Relaxed crystal structures

Cu2FeSnS4 (I-42m), relaxed in PBE:
{"group": "I-42m", "cell": {"a": 5.469, "c": 10.726}, "sites": [["Cu", "4d", 0, 0.5, 0.25], ["Fe", "2a", 0, 0, 0], ["Sn", "2b", 0, 0, 0.5], ["S", "8i", 0.2321, 0.2321, 0.1322]]}

Cu2FeSnSe4 (I-42m), relaxed in PBE:
{"group": "I-42m", "cell": {"a": 5.768, "c": 11.305}, "sites": [["Cu", "4d", 0, 0.5, 0.25], ["Fe", "2a", 0, 0, 0], ["Sn", "2b", 0, 0, 0.5], ["Se", "8i", 0.2305, 0.2305, 0.1336]]}

SrCuO2 (P4/mmm), relaxed in PBE:
{"group": "P4/mmm", "cell": {"a": 3.948, "c": 3.484}, "sites": [["Sr", "1a", 0, 0, 0], ["Cu", "1d", 0.5, 0.5, 0.5], ["O", "2e", 0, 0.5, 0.5]]}

BaSrCu2O4 (I4/mmm), relaxed in PBE:
{"group": "I4/mmm", "cell": {"a": 5.637, "c": 7.354}, "sites": [["Ba", "2a", 0, 0, 0], ["Sr", "2b", 0, 0, 0.5], ["Cu", "4d", 0, 0.5, 0.25], ["O", "8f", 0.25, 0.25, 0.25]]}

SrLaCu2O4 (I-42m), relaxed in PBE:
{"group": "I-42m", "cell": {"a": 5.688, "c": 6.758}, "sites": [["Cu", "4d", 0, 0.5, 0.25], ["La", "2a", 0, 0, 0], ["Sr", "2b", 0, 0, 0.5], ["O", "8i", 0.2399, 0.2399, 0.2384]]}

SrLaCu2O4 (I4/mmm), relaxed in PBE:
{"group": "I4/mmm", "cell": {"a": 5.687, "c": 6.726}, "sites": [["La", "2a", 0, 0, 0], ["Sr", "2b", 0, 0, 0.5], ["Cu", "4d", 0, 0.5, 0.25], ["O", "8f", 0.25, 0.25, 0.25]]}

SrCaCu2O4 (I-42m), relaxed in PBE:
{"group": "I-42m", "cell": {"a": 5.528, "c": 6.784}, "sites": [["Cu", "4d", 0, 0.5, 0.25], ["Ca", "2a", 0, 0, 0], ["Sr", "2b", 0, 0, 0.5], ["O", "8i", 0.2335, 0.2335, 0.2283]]}

La2CuNiO4 (I4/mmm), relaxed in PBE:
{"group": "I4/mmm", "cell": {"a": 5.649, "c": 6.736}, "sites": [["La", "4d", 0, 0.5, 0.25], ["Cu", "2a", 0, 0, 0], ["Ni", "2b", 0, 0, 0.5], ["O", "8h", 0.2554, 0.2554, 0]]}

BaLaCu2O4 (I-42m), relaxed in PBE:
{"group": "I-42m", "cell": {"a": 5.736, "c": 7.267}, "sites": [["Cu", "4d", 0, 0.5, 0.25], ["La", "2a", 0, 0, 0], ["Ba", "2b", 0, 0, 0.5], ["O", "8i", 0.2241, 0.2241, 0.2151]]}

CaLaCu2O4 (I-42m), relaxed in PBE:
{"group": "I-42m", "cell": {"a": 5.638, "c": 6.562}, "sites": [["Cu", "4d", 0, 0.5, 0.25], ["Ca", "2a", 0, 0, 0], ["La", "2b", 0, 0, 0.5], ["O", "8i", 0.2343, 0.2343, 0.2392]]}

Sr2CuFeO4 (Fmmm), relaxed in PBE:
{"group": "Fmmm", "cell": {"a": 6.915, "b": 7.456, "c": 8.794}, "sites": [["Sr", "8f", 0.25, 0.25, 0.25], ["Cu", "4a", 0, 0, 0], ["Fe", "4b", 0, 0, 0.5], ["O", "8h", 0, 0.25, 0], ["O", "8i", 0, 0, 0.2913]]}

Ba2CuNiO4 (I-42m), relaxed in PBE:
{"group": "I-42m", "cell": {"a": 5.609, "c": 7.753}, "sites": [["Ba", "4d", 0, 0.5, 0.25], ["Cu", "2a", 0, 0, 0], ["Ni", "2b", 0, 0, 0.5], ["O", "8i", 0.2575, 0.2575, 0.0124]]}

Sr2CuPdO4 (I-42m), relaxed in PBE:
{"group": "I-42m", "cell": {"a": 5.67, "c": 7.032}, "sites": [["Sr", "4d", 0, 0.5, 0.25], ["Cu", "2a", 0, 0, 0], ["Pd", "2b", 0, 0, 0.5], ["O", "8i", 0.2436, 0.2436, 0.0243]]}
